Relaxed structures from a DFT study of interstitial H in amorphous Ga-Zn oxide (Ga:Zn = 2:1)

They can include metastable forms and reference structures, such as a clean host or a free molecule. Learned potentials proposed many of the starting structures, and made any amorphous part.

A periodic cell (Ga48HO96Zn24, charge +1), relaxed in r2SCAN:
169
Lattice="12.8389 0 0 0 12.8389 0 0 0 12.8389" pbc="T T T"
Zn 9.255 7.806 0.043
O 1.458 3.986 0.066
O 11.22 10.735 0.17
Ga 12.461 3.951 0.275
Zn 4.469 8.193 0.288
O 11.854 2.17 0.407
O 0.73 12.499 0.445
O 4.759 6.288 0.602
O 5.219 12.246 0.551
O 5.876 9.532 0.693
O 6.901 4.556 0.797
Ga 10.089 1.405 0.89
Zn 3.369 11.328 0.903
O 9.231 12.515 0.923
Zn 2.721 2.781 0.978
O 7.673 7.577 1.213
Ga 7.238 2.802 1.333
O 3.171 9.273 1.29
Ga 11.931 6.64 1.417
O 10.73 8.019 1.401
Ga 12.819 0.956 1.478
Ga 1.405 8.828 1.669
Ga 11.276 9.768 1.719
O 9.007 2.658 1.751
O 11.686 4.825 1.752
Ga 7.364 5.938 1.969
Ga 7.018 9.059 2.127
O 1.35 1.931 2.184
O 3.922 3.763 2.204
Ga 4.375 5.575 2.219
O 0.744 7.116 2.163
O 11.236 0.756 2.43
O 0.161 10.066 2.369
O 7.42 10.877 2.426
Zn 5.791 11.95 2.454
Zn 10.13 4.041 2.638
Ga 9.007 11.79 2.626
O 8.976 5.605 2.779
O 6.345 2.219 2.912
O 3.89 11.58 2.891
O 10.213 10.493 3.005
Zn 3.916 9.515 3.128
O 5.976 5.799 3.161
O 3.302 6.511 3.335
Ga 1.548 6.074 3.479
O 5.653 8.892 3.468
Ga 4.757 2.927 3.634
O 8.862 0.404 3.808
Ga 1.739 2.493 3.847
O 2.144 9.225 3.794
O 8.221 8.368 3.943
O 1.313 4.33 4.018
Ga 10.547 1.295 4.071
O 3.433 1.628 4.09
Ga 0.816 10.52 4.079
Ga 9.161 6.774 4.173
Ga 7.324 1.327 4.278
O 10.242 3.067 4.297
Ga 3.284 12.583 4.339
O 6.139 12.706 4.3
O 10.823 7.524 4.431
O 1.454 12.238 4.391
Zn 10.337 9.488 4.684
H 6.535 11.944 4.771
Zn 5.092 5.995 4.876
Ga 6.752 8.813 4.947
O 4.862 4.023 5.085
O 0.896 6.748 5.082
O 12.252 10.185 5.215
Zn 2.388 8.034 5.337
O 11.338 0.463 5.445
O 0.722 2.289 5.353
Zn 8.926 3.67 5.576
O 8.751 5.663 5.61
Ga 12.001 6.816 5.62
O 7.351 2.478 5.654
Zn 0.353 0.421 5.781
Ga 0.544 4.089 5.772
O 6.671 10.363 5.938
O 6.405 7.31 6.038
O 3.772 6.864 6.079
O 9.544 10.523 6.051
O 3.878 12.11 6.082
O 11.791 5.037 6.171
O 1.761 9.342 6.546
Zn 10.574 11.969 6.462
Zn 5.732 3.29 6.61
Ga 12.831 9.554 6.836
Ga 5.279 11.11 6.908
Ga 7.915 6.587 6.963
O 1.738 4.414 7.124
O 11.897 7.939 7.107
Ga 3.125 5.638 7.27
Zn 5.021 7.902 7.304
O 8.864 8.118 7.287
Zn 8.227 10.057 7.281
O 1.192 0.082 7.441
O 9.551 3.379 7.429
Ga 3.011 0.039 7.579
O 4.522 9.658 7.676
Ga 10.867 4.577 7.812
O 4.34 4.405 7.884
O 3.779 1.623 7.964
Zn 2.613 9.695 8.135
Ga 10.436 7.827 8.228
O 5.868 12.324 8.153
O 10.889 12.222 8.323
O 6.486 2.978 8.402
O 7.494 5.565 8.386
O 12.834 10.494 8.361
Zn 2.85 3.171 8.479
O 2.245 6.572 8.6
Ga 8.301 2.893 8.695
O 12.378 4.103 8.691
Zn 5.497 1.352 8.812
O 10.183 6.066 8.767
O 4.919 6.934 8.977
O 2.793 11.6 9.021
Zn 5.775 4.862 9.075
Ga 0.837 5.411 9.078
O 7.777 10.512 9.1
Ga 0.888 12.13 9.151
O 8.36 1.152 9.408
O 10.402 9.167 9.509
Ga 11.36 10.799 9.535
Ga 10.053 0.434 9.554
Zn 0.114 2.472 9.669
O 11.087 1.919 9.815
Ga 6.533 11.748 9.804
O 1.799 3.968 9.937
Ga 8.527 5.849 10.015
O 12.654 6.702 9.966
Ga 3.328 7.381 10.031
O 7.818 7.771 10.01
O 2.571 9.08 9.966
O 1.163 0.935 10.073
O 8.862 3.952 10.155
Ga 8.671 9.392 10.25
Ga 6.098 7.405 10.367
O 5.719 0.631 10.596
Ga 3.461 10.595 10.558
O 12.825 11.312 10.637
O 10.107 11.774 10.668
O 5.294 10.691 10.77
O 6.535 5.603 10.861
Ga 10.208 2.995 11.018
Ga 11.365 6.016 11.095
O 4.699 8.057 11.256
Zn 7.676 1.065 11.389
O 2.413 6.47 11.372
O 11.502 4.187 11.507
Ga 2.531 4.64 11.538
O 9.627 6.459 11.474
Zn 0.828 7.63 11.546
O 7.559 11.842 11.596
O 4.241 4.012 11.675
Zn 1.881 0.425 11.768
O 9.396 1.725 12.025
O 2.663 11.407 11.967
O 8.831 9.563 12.076
Ga 5.012 0.989 12.301
Ga 5.586 5.005 12.349
Ga 9.492 11.322 12.328
Ga 0.173 10.925 12.417
Ga 6.175 10.925 12.432
O 12.456 6.401 12.541
O 3.301 1.39 12.658
O 0.728 9.156 12.745
O 6.516 1.931 12.769

A periodic cell (Ga48HO96Zn24, charge +1), relaxed in HSE06:
169
Lattice="12.8389 0 0 0 12.8389 0 0 0 12.8389" pbc="T T T"
O 1.448 3.981 0.061
Zn 9.255 7.811 0.052
O 11.222 10.72 0.175
Ga 12.457 3.952 0.282
Zn 4.482 8.191 0.288
O 11.848 2.176 0.412
O 0.707 12.5 0.426
O 5.218 12.236 0.55
O 4.755 6.284 0.607
O 5.887 9.531 0.692
O 6.89 4.555 0.803
Ga 10.086 1.408 0.89
Zn 3.377 11.321 0.898
O 9.249 12.51 0.918
Zn 2.723 2.775 0.965
O 7.676 7.578 1.225
Ga 7.233 2.803 1.333
O 3.169 9.273 1.292
Ga 11.941 6.641 1.423
O 10.745 8.018 1.403
Ga 12.816 0.957 1.466
O 9.002 2.662 1.741
Ga 1.407 8.827 1.66
Ga 11.286 9.764 1.726
O 11.684 4.831 1.751
Ga 7.359 5.939 1.972
Ga 7.02 9.06 2.135
O 1.351 1.92 2.175
O 3.926 3.754 2.202
Ga 4.376 5.563 2.216
O 0.754 7.116 2.16
O 11.239 0.767 2.423
O 0.171 10.056 2.373
O 7.431 10.878 2.413
Zn 5.798 11.942 2.461
Zn 10.12 4.047 2.637
Ga 9.015 11.789 2.617
O 8.964 5.609 2.789
O 6.349 2.219 2.917
O 3.896 11.588 2.9
O 10.217 10.491 3.001
Zn 3.913 9.529 3.127
O 5.969 5.806 3.154
O 3.301 6.482 3.339
Ga 1.548 6.068 3.475
O 5.655 8.912 3.47
Ga 4.756 2.919 3.629
O 8.869 0.405 3.792
Ga 1.734 2.494 3.832
O 2.156 9.221 3.812
O 8.206 8.365 3.942
O 1.304 4.326 4.002
Ga 10.552 1.293 4.064
O 3.425 1.629 4.084
Ga 0.829 10.507 4.08
Ga 9.153 6.782 4.176
Ga 7.335 1.325 4.272
O 10.24 3.06 4.288
Ga 3.282 12.587 4.342
O 6.161 12.702 4.302
O 10.809 7.526 4.45
O 1.462 12.222 4.397
Zn 10.36 9.511 4.695
H 6.553 11.943 4.772
Zn 5.072 5.988 4.867
Ga 6.748 8.819 4.947
O 4.88 4.011 5.074
O 0.882 6.738 5.069
O 12.274 10.161 5.21
O 0.712 2.291 5.327
Zn 2.368 8.02 5.35
O 11.338 0.455 5.432
O 7.37 2.471 5.645
Zn 8.942 3.671 5.582
O 8.742 5.671 5.61
Ga 11.996 6.814 5.62
Zn 0.356 0.425 5.773
Ga 0.55 4.086 5.76
O 6.677 10.375 5.928
O 6.402 7.321 6.036
O 3.764 6.853 6.086
O 9.57 10.53 6.078
O 3.886 12.13 6.086
O 11.802 5.035 6.172
Zn 10.551 12.01 6.493
Zn 5.755 3.284 6.598
O 1.746 9.307 6.574
Ga 12.826 9.547 6.841
Ga 5.29 11.126 6.898
Ga 7.909 6.595 6.957
O 1.766 4.384 7.089
O 11.885 7.938 7.105
Ga 3.122 5.627 7.273
Zn 5.012 7.896 7.3
O 8.851 8.122 7.295
Zn 8.225 10.062 7.277
O 1.198 0.089 7.436
O 9.56 3.395 7.44
Ga 3.011 0.044 7.584
O 4.53 9.665 7.633
Ga 10.88 4.589 7.814
O 4.348 4.407 7.881
O 3.782 1.611 8
Zn 2.64 9.711 8.123
Ga 10.426 7.837 8.221
O 5.879 12.318 8.159
O 12.799 10.531 8.333
O 10.87 12.252 8.346
O 6.501 2.976 8.393
O 7.492 5.587 8.388
Zn 2.852 3.178 8.456
O 2.239 6.55 8.601
Ga 8.312 2.901 8.702
O 12.392 4.12 8.689
Zn 5.512 1.348 8.821
O 10.18 6.077 8.753
O 4.908 6.941 8.976
O 2.785 11.597 9.016
Zn 5.786 4.854 9.067
Ga 0.837 5.417 9.114
O 7.772 10.506 9.107
Ga 0.878 12.126 9.138
O 8.37 1.171 9.423
O 10.39 9.181 9.495
Ga 11.344 10.813 9.531
Ga 10.056 0.456 9.587
Zn 0.107 2.474 9.674
O 11.079 1.946 9.83
Ga 6.527 11.735 9.81
O 1.799 3.963 9.938
Ga 8.537 5.863 10.003
O 12.643 6.702 9.983
Ga 3.326 7.379 10.028
O 7.807 7.766 10.027
O 2.588 9.079 9.952
O 1.137 0.918 10.069
O 8.86 3.969 10.156
Ga 8.665 9.383 10.248
Ga 6.089 7.386 10.364
O 5.725 0.621 10.604
Ga 3.452 10.597 10.556
O 12.826 11.282 10.623
O 10.12 11.793 10.687
O 5.282 10.692 10.774
O 6.513 5.592 10.86
Ga 10.195 3.014 11.029
Ga 11.362 6.022 11.115
O 4.698 8.043 11.255
Zn 7.676 1.054 11.4
O 2.404 6.46 11.353
O 11.487 4.199 11.527
Ga 2.525 4.634 11.539
O 9.629 6.471 11.466
Zn 0.826 7.627 11.552
O 7.555 11.827 11.597
O 4.225 4.01 11.711
Zn 1.88 0.415 11.759
O 9.394 1.735 12.028
O 2.662 11.402 11.965
O 8.845 9.563 12.066
Ga 5.013 0.979 12.303
Ga 9.501 11.313 12.331
Ga 5.577 5.006 12.353
Ga 0.161 10.922 12.406
Ga 6.17 10.923 12.43
O 12.457 6.405 12.55
O 3.305 1.381 12.646
O 0.734 9.161 12.744
O 6.513 1.915 12.784

A periodic cell (Ga48HO96Zn24, net moment 1 μB), relaxed in r2SCAN:
169
Lattice="12.8389 0 0 0 12.8389 0 0 0 12.8389" pbc="T T T"
O 1.435 4.013 0.062
Zn 9.255 7.835 0.073
O 11.192 10.768 0.201
Ga 12.438 3.973 0.298
Zn 4.427 8.206 0.251
O 11.822 2.194 0.407
O 0.686 12.532 0.43
O 5.192 12.268 0.541
O 4.722 6.307 0.576
O 5.849 9.526 0.658
O 6.901 4.603 0.767
Ga 10.053 1.421 0.884
Zn 3.327 11.342 0.902
O 9.189 12.531 0.926
Zn 2.683 2.796 0.995
O 7.663 7.6 1.216
Ga 7.22 2.853 1.344
O 3.144 9.251 1.266
Ga 11.903 6.668 1.449
O 10.723 8.069 1.438
Ga 12.768 0.97 1.481
O 9.008 2.721 1.69
Ga 1.385 8.847 1.696
O 11.667 4.847 1.777
Ga 11.271 9.825 1.767
Ga 7.362 5.958 1.97
Ga 6.972 9.073 2.109
O 1.291 1.961 2.174
O 3.904 3.805 2.169
Ga 4.357 5.61 2.202
O 0.716 7.133 2.188
O 11.169 0.781 2.429
O 0.172 10.137 2.368
O 7.367 10.885 2.386
Zn 5.747 11.973 2.489
Ga 8.932 11.807 2.626
Zn 10.108 4.047 2.668
O 8.981 5.639 2.775
O 3.807 11.535 2.825
O 6.374 2.411 2.946
O 10.175 10.541 3.044
O 5.957 5.839 3.14
Zn 3.909 9.524 3.099
O 3.28 6.517 3.335
Ga 1.532 6.071 3.488
O 5.641 8.893 3.473
Ga 4.731 2.993 3.625
O 8.7 0.408 3.803
O 2.139 9.213 3.767
Ga 1.678 2.476 3.857
O 1.271 4.328 4.013
O 8.222 8.383 3.953
Ga 10.425 1.265 4.076
O 3.39 1.733 4.087
Ga 0.921 10.608 4.065
O 5.661 0.067 4.175
Ga 9.156 6.795 4.188
Ga 7.07 1.232 4.312
O 10.16 3.041 4.313
Ga 3.565 12.678 4.323
O 1.601 12.294 4.411
O 10.813 7.555 4.457
Zn 10.422 9.567 4.718
Zn 5.084 6.025 4.872
Ga 6.751 8.816 4.945
O 4.842 4.075 5.095
O 0.894 6.744 5.097
O 12.336 10.177 5.147
O 0.608 2.282 5.329
Zn 2.362 8.057 5.333
O 11.292 0.355 5.368
Zn 8.812 3.615 5.574
O 8.712 5.637 5.588
Ga 12.001 6.839 5.629
Zn 0.334 0.372 5.717
O 7.26 2.398 5.698
Ga 0.503 4.083 5.766
O 6.38 7.298 6.022
O 6.765 10.306 6.002
O 3.746 6.886 6.08
O 3.896 12.104 6.119
O 11.762 5.055 6.163
O 9.847 10.387 6.346
Zn 5.681 3.283 6.62
O 1.753 9.359 6.552
Zn 10.338 12.162 6.59
H 8.736 12.665 6.637
Ga 12.816 9.604 6.813
Ga 7.884 6.563 6.944
Ga 5.361 11.163 6.856
O 1.738 4.382 7.084
O 11.903 7.964 7.111
Ga 3.096 5.636 7.243
Zn 5.001 7.94 7.281
O 8.844 8.082 7.272
Zn 8.249 10.02 7.299
O 1.163 0.106 7.415
O 9.509 3.397 7.426
Ga 2.983 0.043 7.553
O 4.565 9.714 7.639
Ga 10.832 4.597 7.797
O 4.311 4.412 7.888
O 3.756 1.627 7.96
Zn 2.664 9.759 8.093
Ga 10.425 7.85 8.207
O 5.915 12.352 8.152
O 6.459 2.991 8.431
O 7.469 5.567 8.386
O 12.813 10.515 8.353
O 10.986 12.341 8.387
Zn 2.816 3.176 8.46
O 2.211 6.562 8.58
Ga 8.275 2.906 8.711
O 12.356 4.137 8.674
Zn 5.475 1.353 8.811
O 10.167 6.088 8.768
O 4.89 6.954 8.947
O 2.762 11.631 9.019
Zn 5.746 4.862 9.082
Ga 0.803 5.437 9.098
O 7.783 10.519 9.116
Ga 0.841 12.158 9.124
O 8.366 1.173 9.427
O 10.389 9.181 9.503
Ga 11.344 10.818 9.527
Ga 10.067 0.483 9.628
Zn 0.105 2.506 9.669
O 11.081 1.987 9.842
Ga 6.533 11.752 9.805
O 1.763 3.976 9.935
O 2.565 9.105 9.924
Ga 8.504 5.878 10.01
O 12.63 6.728 9.99
Ga 3.296 7.399 9.999
O 7.796 7.789 9.994
O 1.131 0.949 10.066
O 8.836 3.98 10.169
Ga 6.07 7.425 10.334
Ga 8.665 9.396 10.262
Ga 3.431 10.622 10.547
O 5.703 0.653 10.605
O 12.806 11.318 10.639
O 10.087 11.778 10.676
O 6.517 5.632 10.847
O 5.266 10.716 10.762
Ga 10.18 3.038 11.044
Ga 11.336 6.054 11.116
O 4.669 8.067 11.225
O 2.381 6.485 11.345
Zn 7.641 1.082 11.396
O 11.468 4.231 11.54
Ga 2.514 4.654 11.529
O 9.599 6.499 11.478
O 4.234 4.053 11.62
Zn 0.809 7.65 11.571
O 7.537 11.85 11.599
Zn 1.856 0.444 11.762
O 9.392 1.703 11.997
O 2.635 11.424 11.966
O 8.827 9.573 12.084
Ga 4.99 1.012 12.312
Ga 5.57 5.034 12.335
Ga 9.464 11.335 12.338
Ga 0.142 10.941 12.422
Ga 6.136 10.951 12.434
O 3.274 1.433 12.64
O 12.419 6.443 12.567
O 6.497 1.958 12.786
O 0.699 9.175 12.76

A periodic cell (Ga48HO96Zn24, net moment 1 μB), relaxed in HSE06:
169
Lattice="12.8389 0 0 0 12.8389 0 0 0 12.8389" pbc="T T T"
O 1.423 4.013 0.058
Zn 9.255 7.842 0.08
O 11.197 10.76 0.203
Ga 12.432 3.976 0.304
Zn 4.435 8.209 0.251
O 11.816 2.202 0.414
O 0.666 12.537 0.417
O 5.192 12.271 0.542
O 4.724 6.311 0.586
O 5.855 9.533 0.653
O 6.891 4.611 0.773
Ga 10.049 1.426 0.884
Zn 3.338 11.341 0.903
O 9.203 12.528 0.921
Zn 2.682 2.797 0.984
O 7.669 7.611 1.238
Ga 7.217 2.862 1.339
O 3.143 9.254 1.271
O 10.737 8.072 1.438
Ga 12.764 0.976 1.473
Ga 11.913 6.674 1.45
O 9.003 2.728 1.678
Ga 1.387 8.852 1.693
O 11.665 4.858 1.774
Ga 11.28 9.825 1.766
Ga 7.354 5.967 1.975
Ga 6.966 9.087 2.107
O 1.289 1.956 2.17
O 3.903 3.804 2.17
Ga 4.356 5.605 2.203
O 0.724 7.139 2.185
O 11.169 0.79 2.422
O 0.178 10.129 2.377
O 7.375 10.892 2.38
Zn 5.753 11.981 2.496
Ga 8.94 11.81 2.62
Zn 10.097 4.056 2.661
O 8.962 5.642 2.789
O 3.819 11.541 2.833
O 6.376 2.415 2.939
O 10.178 10.542 3.034
O 5.949 5.849 3.138
Zn 3.908 9.536 3.101
O 3.276 6.5 3.336
Ga 1.529 6.073 3.485
O 5.649 8.91 3.473
Ga 4.733 2.987 3.617
O 8.707 0.412 3.792
Ga 1.683 2.487 3.843
O 2.147 9.215 3.783
O 1.263 4.332 4
O 8.228 8.385 3.976
Ga 10.433 1.266 4.07
O 3.388 1.734 4.074
Ga 0.924 10.601 4.072
O 5.668 0.09 4.172
Ga 9.152 6.797 4.196
Ga 7.083 1.243 4.303
O 10.162 3.039 4.3
Ga 3.566 12.683 4.325
O 1.612 12.28 4.415
O 10.81 7.544 4.464
Zn 10.427 9.564 4.706
Zn 5.072 6.016 4.872
Ga 6.75 8.815 4.945
O 4.854 4.064 5.084
O 0.882 6.739 5.087
O 12.342 10.174 5.154
O 0.627 2.294 5.317
Zn 2.347 8.047 5.342
O 11.306 0.375 5.362
Zn 8.835 3.618 5.579
O 8.714 5.648 5.6
Ga 11.998 6.834 5.632
Zn 0.353 0.389 5.706
O 7.278 2.405 5.682
Ga 0.515 4.088 5.758
O 6.378 7.301 6.021
O 6.751 10.3 6.005
O 3.74 6.878 6.086
O 3.904 12.124 6.124
O 11.775 5.053 6.168
O 9.85 10.384 6.346
H 8.668 12.225 6.448
Zn 5.702 3.278 6.605
O 1.736 9.325 6.578
Zn 10.41 12.155 6.596
Ga 12.809 9.595 6.819
Ga 7.882 6.575 6.945
Ga 5.358 11.168 6.858
O 1.757 4.374 7.065
O 11.886 7.965 7.106
Ga 3.098 5.635 7.254
Zn 4.995 7.937 7.278
O 8.829 8.093 7.292
Zn 8.241 10.035 7.301
O 1.17 0.111 7.414
O 9.519 3.41 7.438
Ga 2.984 0.049 7.56
O 4.556 9.715 7.613
Ga 10.844 4.606 7.802
O 4.319 4.417 7.886
O 3.758 1.618 7.994
Zn 2.67 9.768 8.092
Ga 10.415 7.859 8.206
O 5.918 12.342 8.161
O 12.784 10.543 8.332
O 6.472 2.99 8.419
Zn 2.823 3.186 8.446
O 7.47 5.589 8.391
O 10.964 12.357 8.406
O 2.21 6.551 8.588
Ga 8.285 2.915 8.715
O 12.367 4.151 8.676
Zn 5.489 1.349 8.817
O 10.166 6.096 8.756
O 4.882 6.962 8.948
O 2.752 11.63 9.016
Zn 5.76 4.855 9.073
Ga 0.805 5.442 9.124
O 7.775 10.511 9.129
Ga 0.833 12.158 9.115
O 8.372 1.19 9.435
O 10.38 9.194 9.495
Ga 11.333 10.831 9.527
Ga 10.065 0.499 9.648
Zn 0.097 2.506 9.672
Ga 6.526 11.742 9.813
O 11.072 2.005 9.853
O 1.766 3.977 9.937
O 2.576 9.106 9.923
Ga 8.514 5.888 10.004
O 12.623 6.725 10.002
Ga 3.298 7.402 10.002
O 7.789 7.784 10.018
O 1.11 0.939 10.065
O 8.836 3.993 10.169
Ga 6.064 7.406 10.332
Ga 8.661 9.389 10.264
Ga 3.42 10.628 10.547
O 5.708 0.649 10.613
O 12.808 11.296 10.628
O 10.096 11.797 10.69
O 6.497 5.621 10.848
O 5.251 10.724 10.768
Ga 10.17 3.051 11.052
Ga 11.337 6.058 11.132
O 4.673 8.057 11.225
O 2.377 6.483 11.336
Zn 7.641 1.076 11.404
Ga 2.506 4.655 11.533
O 9.604 6.509 11.473
O 11.453 4.24 11.557
Zn 0.808 7.652 11.575
O 7.532 11.841 11.598
O 4.216 4.053 11.663
Zn 1.855 0.44 11.757
O 9.392 1.713 12
O 2.633 11.423 11.968
O 8.841 9.576 12.078
Ga 4.992 1.013 12.313
Ga 5.56 5.04 12.342
Ga 9.474 11.331 12.34
Ga 0.137 10.943 12.414
Ga 6.128 10.96 12.432
O 3.277 1.429 12.633
O 12.42 6.45 12.571
O 6.495 1.955 12.793
O 0.703 9.184 12.763

A periodic cell (Ga48HO96Zn24, charge -1), relaxed in r2SCAN:
169
Lattice="12.8389 0 0 0 12.8389 0 0 0 12.8389" pbc="T T T"
O 1.441 4.048 0.076
Zn 9.221 7.856 0.12
O 11.192 10.733 0.193
Ga 12.44 4.014 0.302
Zn 4.428 8.199 0.272
O 11.806 2.236 0.41
O 0.668 12.53 0.391
O 5.845 9.573 0.55
O 5.211 12.34 0.499
O 4.759 6.304 0.623
Ga 10.03 1.42 0.898
O 6.847 4.532 0.875
Zn 3.514 11.355 0.895
O 9.198 12.52 0.937
Zn 2.726 2.807 0.956
O 7.65 7.67 1.322
O 3.213 9.326 1.318
Ga 12.776 0.989 1.434
Ga 7.107 2.69 1.377
O 10.722 8.052 1.435
Ga 11.911 6.667 1.508
O 8.916 2.658 1.727
Ga 1.441 8.87 1.694
O 11.651 4.844 1.797
Ga 11.249 9.805 1.771
Ga 7.342 5.974 1.996
Ga 6.886 9.229 2.032
O 1.317 1.957 2.129
O 3.917 3.745 2.215
Ga 4.388 5.542 2.236
O 0.754 7.152 2.193
O 0.161 10.099 2.336
O 11.199 0.772 2.395
O 7.27 11.028 2.43
Zn 10.064 4.008 2.634
Ga 8.925 11.801 2.636
O 6.069 1.808 2.687
O 8.967 5.614 2.763
O 3.981 11.701 2.933
Zn 5.875 12.472 2.867
O 10.123 10.486 3.03
O 5.971 5.817 3.188
Zn 3.985 9.655 3.166
O 3.311 6.489 3.336
Ga 1.561 6.094 3.509
O 5.706 8.899 3.469
Ga 4.78 2.783 3.6
O 8.813 0.358 3.848
Ga 1.664 2.515 3.808
O 2.194 9.273 3.765
O 1.25 4.346 3.997
Ga 10.494 1.247 4.054
O 3.324 1.656 4.093
Ga 0.804 10.506 4.065
Ga 9.239 6.702 4.213
O 8.429 8.358 4.152
O 10.258 3.034 4.29
O 1.345 12.251 4.339
Ga 3.166 12.627 4.334
O 10.926 7.399 4.375
Zn 10.262 9.463 4.731
Zn 5.069 5.952 4.9
Ga 6.838 8.756 4.936
O 6.07 12.578 4.904
O 4.917 3.949 5.018
O 0.963 6.754 5.132
O 12.253 9.965 5.078
Ga 7.615 0.63 5.315
O 0.59 2.274 5.277
O 11.255 0.316 5.388
Zn 2.385 8.122 5.364
Zn 8.912 3.574 5.568
O 8.762 5.575 5.619
Ga 12.062 6.826 5.65
O 7.356 2.408 5.687
Zn 0.245 0.403 5.792
Ga 0.513 4.063 5.764
O 6.4 7.233 6.004
O 6.941 10.219 5.99
O 3.715 12.178 6.047
O 3.76 6.905 6.064
O 11.801 5.044 6.202
Ga 5.495 11.392 6.418
O 1.668 9.415 6.531
O 10.006 10.263 6.46
H 8.521 12.828 6.523
Zn 5.757 3.247 6.568
Zn 10.204 12.13 6.569
Ga 12.714 9.604 6.806
Ga 7.89 6.519 6.937
O 1.8 4.347 7.027
O 4.575 9.852 7.112
Ga 3.086 5.668 7.22
O 11.924 7.906 7.16
Zn 5.042 8.052 7.217
O 8.85 8.008 7.343
Zn 8.33 9.962 7.307
O 1.147 0.192 7.44
Ga 2.977 0.117 7.546
O 9.561 3.405 7.46
Ga 10.872 4.609 7.84
O 4.34 4.478 7.86
Zn 2.817 9.917 7.894
O 3.776 1.679 7.956
O 5.898 12.36 8.006
Ga 10.44 7.838 8.246
O 12.758 10.589 8.299
O 6.47 3.011 8.405
Zn 2.849 3.233 8.442
O 7.502 5.55 8.413
O 10.88 12.354 8.363
O 2.195 6.564 8.566
Zn 5.513 1.347 8.739
Ga 8.286 2.956 8.717
O 12.409 4.147 8.695
O 10.212 6.074 8.864
O 4.91 7.078 8.895
O 2.776 11.685 8.985
Zn 5.763 4.882 9.057
O 7.802 10.524 9.105
Ga 0.844 12.147 9.111
Ga 0.813 5.464 9.167
O 8.36 1.216 9.42
O 10.385 9.184 9.535
Ga 11.312 10.849 9.495
Ga 10.054 0.512 9.627
Zn 0.12 2.496 9.668
O 2.681 9.17 9.723
Ga 6.493 11.742 9.671
O 11.083 2.011 9.843
O 1.801 3.995 9.945
Ga 3.286 7.447 9.944
Ga 8.502 5.89 10.046
O 12.629 6.75 10.043
O 7.78 7.791 10.049
O 1.105 0.927 10.081
O 8.825 3.991 10.209
Ga 6.043 7.439 10.348
Ga 8.651 9.405 10.279
O 5.683 0.606 10.518
Ga 3.446 10.652 10.502
O 12.823 11.263 10.615
O 5.292 10.703 10.692
O 10.127 11.822 10.7
O 6.478 5.633 10.857
Ga 10.183 3.042 11.065
Ga 11.309 6.074 11.144
O 4.626 8.046 11.242
Zn 7.645 1.081 11.346
O 2.376 6.51 11.302
O 11.463 4.251 11.541
Ga 2.524 4.682 11.544
O 9.573 6.506 11.537
Zn 0.795 7.623 11.623
O 7.57 11.88 11.564
O 4.22 4.05 11.697
Zn 1.87 0.408 11.755
O 9.399 1.7 12.005
O 2.697 11.414 11.965
O 8.815 9.587 12.102
Ga 4.987 1.032 12.233
Ga 9.46 11.351 12.334
Ga 5.59 5.002 12.378
Ga 0.128 10.926 12.409
Ga 6.141 11.047 12.381
O 3.27 1.459 12.568
O 6.48 2.044 12.627
O 12.41 6.42 12.61
O 0.773 9.179 12.749
